Relaxed crystal structures

LiSrBi (Pnma), relaxed in PBE:
{"group": "Pnma", "cell": {"a": 8.213, "b": 4.933, "c": 8.696}, "sites": [["Sr", "4c", 0.0047, 0.25, 0.7059], ["Li", "4c", 0.1577, 0.25, 0.0745], ["Bi", "4c", 0.2769, 0.25, 0.405]]}

KSrBi (P4/nmm), relaxed in PBE:
{"group": "P4/nmm", "origin": 2, "cell": {"a": 5.702, "c": 8.647}, "sites": [["Sr", "2a", 0.75, 0.25, 0], ["Bi", "2c", 0.25, 0.25, 0.2135], ["K", "2c", 0.25, 0.25, 0.6261]]}

K2SrCaBi2 (P-4m2), relaxed in PBE:
{"group": "P-4m2", "cell": {"a": 5.553, "c": 8.6}, "sites": [["Sr", "1a", 0, 0, 0], ["Ca", "1b", 0.5, 0.5, 0], ["Bi", "2g", 0, 0.5, 0.2124], ["K", "2g", 0, 0.5, 0.6311]]}

SrPo (Fm-3m), relaxed in PBE:
{"group": "Fm-3m", "cell": {"a": 6.878}, "sites": [["Sr", "4a", 0, 0, 0], ["Po", "4b", 0.5, 0.5, 0.5]]}

CsSrBi (P4/nmm), relaxed in PBE:
{"group": "P4/nmm", "origin": 2, "cell": {"a": 5.816, "c": 9.114}, "sites": [["Sr", "2a", 0.75, 0.25, 0], ["Bi", "2c", 0.25, 0.25, 0.1976], ["Cs", "2c", 0.25, 0.25, 0.6322]]}

Sr2Sn (Pnma), relaxed in PBE:
{"group": "Pnma", "cell": {"a": 8.446, "b": 5.403, "c": 10.161}, "sites": [["Sr", "4c", 0.0211, 0.25, 0.6804], ["Sr", "4c", 0.1555, 0.25, 0.0733], ["Sn", "4c", 0.2503, 0.25, 0.393]]}

Cs2SrCaBi2 (P-4m2), relaxed in PBE:
{"group": "P-4m2", "cell": {"a": 5.681, "c": 9.092}, "sites": [["Sr", "1a", 0, 0, 0], ["Ca", "1b", 0.5, 0.5, 0], ["Bi", "2g", 0, 0.5, 0.1947], ["Cs", "2g", 0, 0.5, 0.6359]]}

Cs3SrCa2Bi3 (Pmmn), relaxed in PBE:
{"group": "Pmmn", "origin": 2, "cell": {"a": 16.925, "b": 5.635, "c": 9.072}, "sites": [["Sr", "2b", 0.25, 0.75, 0.9975], ["Ca", "4f", 0.4176, 0.25, -0.0006], ["Bi", "2a", 0.25, 0.25, 0.1942], ["Bi", "4f", 0.5787, 0.25, 0.1921], ["Cs", "2a", 0.25, 0.25, 0.634], ["Cs", "4f", 0.5827, 0.25, 0.6382]]}
